Relaxed structures: amorphous Sb38Ge30Te21Se11

A learned potential made each cell by melting and quenching, and DFT then relaxed it at 0 K.

A cell of the glass, with its volume free (30 Ge, 38 Sb, 11 Se and 21 Te atoms), relaxed in r2SCAN+rVV10:
100
Lattice="14.5068 0 0 0 14.5068 0 0 0 14.5068" pbc="T T T"
Sb 0.15 10.422 0.151
Ge 3.198 13.247 0.161
Te 2.818 7.201 0.511
Ge 12.968 12.451 0.594
Sb 13.012 5.567 0.833
Sb 4.69 0.828 0.955
Te 6.163 10.007 0.997
Sb 0.936 1.474 1.081
Sb 11.493 1.504 1.507
Te 10.462 9.766 1.707
Te 7.05 2.994 1.958
Te 2.185 11.851 2.123
Sb 13.225 9.008 2.213
Sb 2.52 5.076 2.353
Sb 8.485 13.152 2.415
Sb 13.634 3.21 2.519
Sb 6.769 7.02 2.472
Ge 12.501 13.721 2.697
Sb 8.778 5.03 3.026
Sb 2.912 1.415 3.206
Ge 7.056 11.048 3.197
Sb 1.084 7.291 3.631
Sb 6.314 0.018 3.814
Ge 4.647 5.866 3.779
Te 11.383 6.79 3.889
Ge 10.535 12.833 4.048
Ge 14.156 0.491 4.143
Sb 13.635 10.985 4.282
Sb 1.962 13.507 4.437
Se 5.342 12.18 4.453
Sb 7.334 8.809 4.715
Se 10.122 2.094 4.782
Te 3.522 7.974 4.959
Ge 9.979 8.57 5.228
Ge 11.213 10.76 5.314
Sb 1.921 3.126 5.5
Sb 4.924 3.882 5.566
Te 7.916 5.17 5.714
Ge 10.499 14.464 5.847
Sb 13.718 6.75 5.873
Se 0.648 9.613 5.862
Te 13.384 3.884 6.055
Ge 6.907 0.794 6.326
Ge 8.465 2.713 6.351
Te 13.005 14.5 6.555
Sb 2.136 6.507 7.356
Ge 2.575 1.515 7.571
Te 10.051 7.422 7.597
Se 11.565 11.362 7.655
Te 7.3 11.483 7.672
Sb 4.238 12.671 7.721
Ge 4.941 0.772 7.796
Ge 4.536 5.297 7.807
Sb 8.737 14.05 7.947
Te 1.506 13.697 8.146
Te 6.379 7.04 8.318
Ge 0.423 10.211 8.349
Sb 11.999 4.001 8.574
Se 2.489 8.684 8.723
Te 9.402 2.825 8.796
Ge 11.385 9.267 8.787
Se 13.51 8.381 9.269
Te 0.727 4.932 9.515
Sb 13.477 1.773 9.683
Ge 6.261 1.867 9.69
Ge 4.515 3.768 9.721
Ge 2.302 2.694 9.777
Ge 11.272 0.071 10.008
Ge 4.538 12.664 10.36
Sb 4.865 8.303 10.54
Sb 6.692 11.059 10.491
Se 10.091 9.569 10.78
Sb 2.108 11.68 10.982
Te 12.957 12.571 11.046
Ge 5.041 0.417 11.34
Sb 3.833 5.724 11.441
Te 8.474 12.995 11.466
Te 11.452 5.093 11.635
Sb 1.17 6.853 11.618
Sb 8.496 6.384 11.744
Ge 2.757 1.291 11.902
Ge 13.28 3.19 11.998
Se 10.434 0.925 12.194
Te 7.278 3.842 12.251
Ge 11.63 10.565 12.316
Te 3.054 9.668 12.739
Ge 1.692 13.703 12.725
Se 6.481 7.883 12.765
Se 13.13 8.899 13.03
Ge 13.785 13.87 13.269
Sb 6.789 14.388 13.345
Sb 0.469 4.707 13.438
Ge 12.413 1.405 13.47
Sb 5.263 11.857 13.571
Sb 5.179 5.802 13.966
Sb 3.02 2.855 14.114
Ge 10.699 4.861 14.143
Se 9.384 6.868 14.135
Sb 8.917 2.645 14.299
Sb 10.469 11.855 14.353

A cell of the glass, with its volume free (30 Ge, 38 Sb, 11 Se and 21 Te atoms), relaxed in r2SCAN+rVV10:
100
Lattice="14.4329 0 0 0 14.4329 0 0 0 14.4329" pbc="T T T"
Te 2.528 3.574 0.238
Ge 5.306 12.409 0.318
Sb 4.755 1.648 0.464
Te 13.785 7.196 0.457
Sb 7.451 8.01 0.491
Te 9.783 4.885 0.806
Sb 1.948 9.476 1.078
Sb 12.435 12.158 1.297
Ge 8.705 13.394 1.38
Ge 4.403 10.646 1.77
Te 7.005 3.213 1.894
Se 6.39 13.92 1.886
Te 13.24 3.366 1.973
Sb 1.291 14.151 2.055
Sb 10.207 1.089 2.207
Ge 0.457 11.513 2.204
Ge 0.505 5.41 2.3
Te 4.089 6.432 2.455
Ge 6.68 9.71 2.476
Sb 11.176 9.887 2.471
Sb 6.919 6.063 2.623
Ge 8.775 11.171 2.599
Sb 3.382 1.904 3.046
Ge 11.752 5.352 3.52
Se 3.887 11.898 3.736
Sb 11.949 13.801 3.687
Sb 14.063 1.329 3.885
Ge 3.929 4.408 4.091
Se 13.68 6.96 4.071
Ge 6.723 2.491 4.419
Te 9.596 7.292 4.514
Ge 0.313 10.906 4.605
Sb 1.889 8.741 4.664
Se 4.961 0.948 4.924
Ge 12.315 10.418 4.9
Se 8.958 11.622 4.91
Te 9.154 1.84 5.047
Sb 6.194 8.582 4.976
Te 1.661 4.488 5.412
Ge 11.94 8.009 5.482
Ge 4.02 10.171 5.466
Te 6.07 4.703 5.654
Ge 6.761 12.559 5.678
Sb 1.529 13.026 5.741
Te 12.066 4.004 5.805
Ge 8.351 14.276 6.608
Sb 9.655 5.146 6.981
Ge 7.847 9.429 7.006
Ge 11.386 11.336 7.003
Sb 0.992 7.56 7.159
Sb 2.64 2.663 7.355
Ge 2.975 11.436 7.393
Ge 10.658 13.691 7.417
Sb 12.721 1.053 7.576
Te 3.752 7.037 7.708
Ge 0.03 13.524 7.847
Ge 10.133 9.423 7.94
Sb 11.586 7.114 7.983
Se 7.174 11.547 7.98
Te 6.92 1.272 8.308
Ge 1.25 9.924 8.425
Te 7.412 7.144 8.518
Sb 4.676 4.289 8.721
Sb 13.387 11.235 8.848
Te 0.591 3.504 9.101
Sb 4.026 13.273 9.066
Te 10.375 3.462 9.448
Se 5.438 9.72 9.718
Ge 1.506 13.93 9.785
Sb 10.22 13.552 10.021
Ge 8.801 1.376 10.053
Se 9.714 10.051 10.231
Sb 12.41 0.945 10.471
Sb 3.984 7.759 10.53
Ge 12.378 8.73 10.617
Ge 1.707 1.757 10.702
Se 0.158 7.192 10.741
Ge 1.682 9.08 10.757
Te 4.341 2.074 10.896
Sb 8.42 7.876 11.126
Sb 3.35 4.796 11.248
Sb 4.421 11.515 11.336
Sb 13.963 12.966 11.344
Se 7.47 4.898 11.512
Sb 10.964 6.513 11.538
Se 13.718 4.178 12.495
Sb 7.818 1.416 12.598
Sb 9.671 3.747 12.644
Ge 0.884 6.042 12.898
Sb 1.17 10.677 12.865
Sb 6.898 11.463 12.852
Ge 0.86 2.456 12.958
Te 12.794 10.053 12.969
Sb 5.479 5.009 13.212
Sb 9.163 13.322 13.154
Te 4.953 7.809 13.562
Te 3.339 13.761 13.616
Sb 14.317 0.169 13.94
Te 11.614 0.991 13.961
Sb 10.9 7.334 14.329

A cell of the glass, with its volume free (30 Ge, 38 Sb, 11 Se and 21 Te atoms), relaxed in r2SCAN+rVV10:
100
Lattice="14.4849 0 0 0 14.4849 0 0 0 14.4849" pbc="T T T"
Sb 11.811 7.602 0.044
Se 11.173 12.757 0.087
Sb 7.568 6.374 0.261
Ge 4.724 12.668 0.274
Te 6.73 14.386 0.286
Ge 12.92 2.647 0.458
Sb 8.84 3.8 0.468
Ge 14.45 11.279 0.71
Sb 1.074 5.781 0.775
Sb 2.28 9.903 0.969
Ge 9.481 7.796 1.352
Sb 8.468 10.273 1.51
Se 0.09 13.499 1.624
Sb 12.447 9.828 1.786
Te 9.838 0.524 2.242
Sb 12.738 4.558 2.337
Te 2.188 3.923 2.537
Ge 1.485 7.828 2.504
Sb 5.742 6.607 2.593
Se 6.661 3.05 2.822
Ge 10.149 4.414 2.791
Sb 6.079 9.526 2.902
Sb 4.147 12.259 2.909
Te 3.225 0.483 3.182
Ge 10.4 10.948 3.177
Ge 9.655 6.665 3.578
Sb 6.781 13.154 3.649
Ge 8.859 2.542 3.724
Ge 11.117 13.251 3.743
Ge 13.624 13.217 3.841
Sb 13.717 8.367 3.944
Ge 5.972 1.196 4.38
Sb 0.115 4.141 4.466
Te 3.094 7.603 4.521
Sb 14.457 1.192 4.858
Sb 0.215 10.957 4.864
Sb 7.407 6.501 4.983
Ge 11.303 7.639 5.151
Ge 10.038 9.75 5.291
Sb 7.343 9.361 5.522
Ge 2.3 14.299 5.623
Se 8.193 1.574 5.759
Te 3.662 3.846 5.931
Se 10.367 13.558 6.012
Sb 0.543 6.75 6.339
Sb 3.441 11.815 6.333
Sb 6.062 12.894 6.425
Te 11.32 4.034 6.454
Sb 4.426 1.104 6.705
Ge 10.772 11.39 6.971
Ge 13.207 11.258 7.075
Sb 12.822 1.532 7.235
Sb 6.802 4.083 7.32
Sb 12.209 6.571 7.452
Ge 1.885 4.723 7.654
Sb 1.466 9.062 7.808
Te 14.454 13.443 7.865
Te 4.955 8.216 8.034
Ge 0.295 2.949 8.459
Te 8.811 7.939 8.521
Sb 8.368 0.704 8.666
Sb 9.25 3.494 9.031
Sb 5.812 1.991 9.132
Ge 5.749 5.858 9.05
Te 13.5 9.556 9.062
Se 7.763 11.558 9.138
Te 3.835 12.441 9.087
Ge 10.121 10.754 9.327
Te 2.086 1.521 9.692
Ge 2.832 7.866 9.718
Sb 3.225 5.192 9.974
Te 13.412 4.557 10.081
Sb 6.883 9.348 10.228
Ge 1.457 13.324 10.186
Se 11.049 12.967 10.514
Sb 9.834 6.333 10.605
Ge 11.26 2.59 11.178
Sb 8.6 13.677 11.217
Se 3.408 9.448 11.445
Te 7.479 3.459 11.507
Sb 7.052 6.246 11.473
Te 13.458 0.849 11.832
Ge 0.993 4.854 11.833
Sb 11.011 8.789 11.943
Te 0.005 7.413 12.012
Sb 5.477 0.515 12.211
Se 8.519 9.362 12.486
Ge 11.691 11.507 12.529
Te 14.368 11.444 12.585
Se 9.658 1.163 12.766
Sb 2.976 13.594 12.933
Te 4.42 2.989 13.058
Ge 2.137 8.415 13.184
Ge 0.296 2.676 13.255
Te 11.334 4.299 13.423
Se 5.674 10.816 13.555
Ge 7.982 11.771 13.643
Ge 11.711 0.53 13.947
Te 3.554 6.331 13.963
Sb 2.412 1.512 14.464

A cell of the glass, with its volume free (30 Ge, 38 Sb, 11 Se and 21 Te atoms), relaxed in r2SCAN+rVV10:
100
Lattice="14.5532 0 0 0 14.5532 0 0 0 14.5532" pbc="T T T"
Sb 8.092 2.756 0.041
Sb 0.016 1.271 0.289
Te 13.855 8.731 0.395
Se 11.522 13.399 0.458
Sb 5.621 6.929 0.605
Se 1.401 5.102 0.937
Sb 5.957 0.93 0.953
Ge 3.849 2.578 1.142
Ge 13.856 13.354 1.064
Sb 12.074 2.429 1.318
Sb 10.94 10.739 1.411
Sb 2.919 7.125 1.634
Te 4.741 10.235 1.822
Ge 1.936 1.272 2.135
Sb 8.324 11.694 2.117
Te 3.164 13.493 2.079
Sb 9.531 14.377 2.204
Sb 7.118 5.102 2.252
Sb 1.959 10.907 2.728
Te 12.628 4.791 2.77
Ge 4.767 4.073 2.905
Te 10.267 8.144 2.882
Ge 0.823 5.238 3.39
Sb 6.946 0.868 3.664
Ge 7.809 9.099 3.657
Te 14.114 12.703 3.651
Ge 11.685 11.597 3.844
Se 3.505 5.846 3.927
Te 14.281 8.446 4.16
Sb 1.293 2.614 4.337
Te 5.917 12.944 4.54
Se 9.696 3.356 4.597
Te 6.93 6.591 4.689
Ge 5.241 2.624 4.813
Sb 10.441 13.762 4.88
Sb 13.243 1.51 4.983
Ge 11.983 3.952 5.219
Sb 11.632 9.195 5.171
Ge 2.488 10.812 5.43
Ge 3.29 1.497 5.818
Ge 8.491 4.839 6.006
Ge 11.774 6.395 6.031
Te 4.668 9.505 6.029
Te 8.6 9.828 6.148
Ge 0.416 9.832 6.317
Sb 8.139 12.632 6.319
Sb 2.405 13.342 6.333
Ge 6.596 3.381 6.757
Se 0.733 4.781 6.813
Sb 12.859 11.545 7.143
Se 6.987 1.059 7.263
Se 9.762 6.268 7.439
Ge 13.982 1.086 7.518
Sb 3.754 7.264 7.567
Ge 13.739 6.431 7.702
Ge 0.194 13.292 7.932
Ge 3.285 2.508 8.084
Ge 0.887 2.967 8.37
Sb 1.094 8.281 8.369
Sb 4.322 13.018 8.506
Te 10.175 2.992 8.579
Sb 5.111 4.407 8.711
Te 10.763 13.404 8.846
Ge 11.96 1.134 8.887
Sb 12.18 9.357 8.978
Sb 8.327 1.016 9.557
Ge 3.593 0.739 9.744
Te 5.198 8.278 9.806
Te 12.712 5.505 9.987
Te 9.705 9.803 10.209
Sb 2.825 11.249 10.215
Ge 0.603 12.848 10.342
Se 2.231 5.77 10.358
Te 7.131 12.627 10.375
Ge 6.641 2.971 10.456
Sb 0.182 3.602 10.888
Sb 14.298 9.634 10.878
Se 12.731 1.64 11.165
Te 1.53 0.524 11.352
Ge 10.728 3.225 11.51
Ge 4.928 1.663 11.574
Ge 3.929 6.832 11.609
Sb 9.684 12.252 11.73
Te 8.884 6.102 11.996
Sb 13.187 12.105 12.11
Sb 13.939 7.124 12.299
Ge 7.124 4.223 12.508
Sb 5.94 13.963 12.648
Te 9.408 1.02 12.738
Sb 3.423 12.451 12.802
Se 6.718 9.388 13.095
Sb 3.274 3.226 13.163
Ge 5.022 5.251 13.196
Se 2.852 8.413 13.175
Sb 11.579 8.432 13.232
Te 12.356 4.242 13.717
Ge 4.509 10.153 13.752
Sb 7.623 11.704 13.85
Sb 0.489 11.341 14.21
Sb 10.264 6.074 14.439

A cell of the glass, with its volume free (30 Ge, 38 Sb, 11 Se and 21 Te atoms), relaxed in r2SCAN+rVV10:
100
Lattice="14.4729 0 0 0 14.4729 0 0 0 14.4729" pbc="T T T"
Ge 4.092 10.668 0.003
Sb 10.662 0.347 0.147
Ge 0.753 9.365 0.341
Se 4.791 3.39 0.597
Sb 11.119 3.166 0.689
Te 0.959 3.903 0.775
Ge 13.493 0.506 0.896
Te 6.007 6.827 1.046
Ge 10.202 6.912 1.122
Sb 3.045 14.371 1.067
Ge 6.133 11.393 1.236
Sb 8.55 4.537 1.395
Ge 6.76 2.272 1.501
Se 2.692 9.788 1.721
Ge 7.092 9.082 1.871
Sb 0.651 13.152 2.044
Te 13.303 9.364 2.221
Sb 12.674 6.608 2.28
Se 9.408 8.802 2.434
Sb 13.429 2.702 2.457
Ge 4.83 13.068 2.64
Se 9.727 0.944 2.823
Se 1.687 6.497 3.21
Ge 5.781 0.796 3.276
Te 8.259 12.221 3.809
Se 5.768 8.985 3.872
Te 1.301 0.807 4.125
Sb 11.76 0.245 4.179
Ge 1.144 8.808 4.293
Ge 7.314 5.086 4.43
Sb 11.245 11.828 4.65
Sb 3.832 2.315 4.665
Te 9.925 4.645 4.747
Ge 3.898 6.591 4.897
Sb 7.732 0.364 5.04
Ge 0.424 5.429 5.034
Sb 4.16 12.144 5.069
Ge 6.5 10.826 5.267
Te 14.272 11.481 5.49
Se 6.475 3.102 5.767
Sb 12.884 3.474 5.895
Te 13.869 7.645 6.162
Se 3.168 8.661 6.245
Te 6.623 6.862 6.311
Te 9.914 9.027 6.334
Ge 5.578 13.991 6.444
Sb 0.014 14.179 6.45
Te 2.57 4.861 6.609
Sb 10.613 1.122 6.746
Ge 3.834 1.08 7.079
Sb 11.057 5.378 7.222
Sb 10.263 12.707 7.227
Ge 7.918 10.604 7.408
Se 0.007 2.724 7.748
Ge 13.332 10.303 7.828
Ge 2.194 13.919 7.988
Sb 1.75 7.359 8.066
Ge 6.722 3.252 8.19
Se 6.216 12.856 8.444
Ge 6.864 5.684 8.61
Sb 12.677 12.772 8.796
Ge 12.562 1.529 8.863
Sb 10.769 8.684 8.978
Sb 3.766 11.885 9.032
Sb 8.568 1.507 9.057
Te 4.347 2.621 9.121
Sb 6.169 9.138 9.176
Sb 10.579 3.474 9.404
Sb 4.501 6.608 9.541
Te 1.013 10.037 9.516
Te 13.473 6.397 9.899
Sb 8.341 7.415 10.124
Te 1.013 0 10.27
Sb 9.532 10.945 10.315
Te 1.048 4.781 11.019
Sb 3.625 13.796 11.287
Sb 13.688 2.611 11.527
Sb 13.707 8.775 11.457
Sb 11.886 12.088 11.484
Sb 10.522 5.52 11.602
Te 11.107 0.35 11.728
Ge 6.374 10.148 11.671
Te 6.625 12.819 11.815
Sb 7.247 2.027 11.992
Sb 4.2 5.66 12.269
Te 3.977 9.224 12.317
Sb 4.46 2.754 12.539
Sb 8.765 9.363 12.73
Ge 6.566 6.87 12.849
Sb 8.134 4.63 12.989
Ge 12.368 4.309 13.121
Ge 0.998 7.436 13.133
Se 11.314 7.711 13.445
Ge 2.883 12.585 13.564
Sb 0.852 1.561 13.65
Te 0.352 11.835 13.716
Ge 13.416 6.334 14.136
Ge 7.943 0.855 14.324
Te 9.834 11.69 14.254
Ge 7.493 12.878 14.265

A cell of the glass, with its volume free (30 Ge, 38 Sb, 11 Se and 21 Te atoms), relaxed in r2SCAN+rVV10:
100
Lattice="14.4532 0 0 0 14.4532 0 0 0 14.4532" pbc="T T T"
Te 13.76 10.601 0.428
Ge 10.211 4.734 0.455
Se 10.803 12.966 0.546
Se 8.508 6.444 0.617
Sb 6.086 3.214 1.045
Ge 2.206 7.412 0.967
Sb 13.059 0.813 1.11
Ge 6.418 0.022 1.21
Te 6.981 11.703 1.181
Ge 4.687 7.534 1.488
Ge 10.439 1.479 1.712
Sb 3.298 2.642 1.7
Te 2.315 13.192 1.77
Sb 3.345 10.492 2.076
Se 12.883 7.356 2.329
Te 9.913 9.88 2.521
Ge 4.325 0.294 2.578
Se 10.442 3.786 2.666
Ge 8.488 0.046 2.776
Te 14.313 2.628 2.925
Sb 5.669 5.407 2.888
Sb 8.702 7.394 3.027
Sb 0.831 6.401 3.063
Ge 13.097 13.464 3.179
Sb 5.754 9.227 3.386
Ge 12.222 9.347 3.591
Sb 14.287 11.088 3.689
Se 3.448 4.353 3.768
Se 7.153 1.815 3.975
Se 10.945 12.956 4.14
Sb 11.308 5.921 4.505
Se 7.014 12.528 4.572
Ge 14.192 0.67 4.657
Sb 1.624 8.549 4.804
Ge 4.094 14.281 5.017
Te 4.269 7.593 5.242
Sb 10.175 1.781 5.482
Te 3.586 11.748 5.591
Ge 6.521 0.199 5.721
Te 13.767 4.849 5.824
Ge 1.826 0.426 5.88
Te 11.555 8.407 6.005
Sb 8.322 10.794 6.033
Sb 7.213 4.709 6.321
Se 7.712 7.228 6.304
Ge 11.762 12.937 6.415
Ge 12.474 0.838 6.461
Sb 13.8 11.159 6.62
Sb 10.154 4.316 6.757
Sb 14.345 7.359 7.049
Ge 1.532 12.703 6.976
Ge 8.483 0.577 7.3
Sb 1.688 2.601 7.349
Ge 9.504 12.734 7.446
Te 4.449 2.876 7.625
Sb 5.932 9.984 7.569
Te 2.502 6.495 8.31
Sb 6.003 12.67 8.683
Sb 8.954 6.78 8.781
Ge 11.853 3.775 8.901
Sb 12.968 1.264 9.023
Sb 6.816 4.828 9.159
Ge 13.049 5.943 9.447
Sb 1.435 9.361 9.387
Te 11.209 9.707 9.429
Ge 1.93 13.161 9.378
Sb 7.672 1.983 9.542
Ge 5.019 1.126 9.583
Ge 9.887 11.905 9.673
Te 6.925 8.444 9.841
Sb 1.338 1.278 9.887
Sb 0.992 4.744 10.015
Ge 3.994 12.188 10.353
Se 3.746 9.798 10.507
Te 0.002 11.809 10.488
Sb 7.492 11.459 10.817
Sb 10.877 14.251 10.77
Sb 10.409 3.01 11.094
Te 9.471 5.68 11.68
Sb 2.783 6.176 11.809
Sb 0.574 7.98 11.76
Sb 12.116 6.872 11.916
Ge 4.735 1.992 12.031
Sb 8.082 14.049 12.048
Sb 12.021 10.113 12.321
Te 13.067 2.962 12.385
Ge 4.181 12.719 12.779
Te 5.762 4.245 12.908
Sb 12.521 13.031 12.883
Te 9.334 9.75 13.098
Te 2.312 1.662 13.179
Ge 5.757 0.078 13.258
Ge 1.855 13.429 13.469
Te 5.535 8.366 13.56
Ge 8.885 12.221 13.837
Sb 1.695 9.615 13.859
Te 9.21 2.434 13.96
Sb 12.832 5.126 14.126
Se 1.976 5.352 14.137
Ge 4.843 10.811 14.279
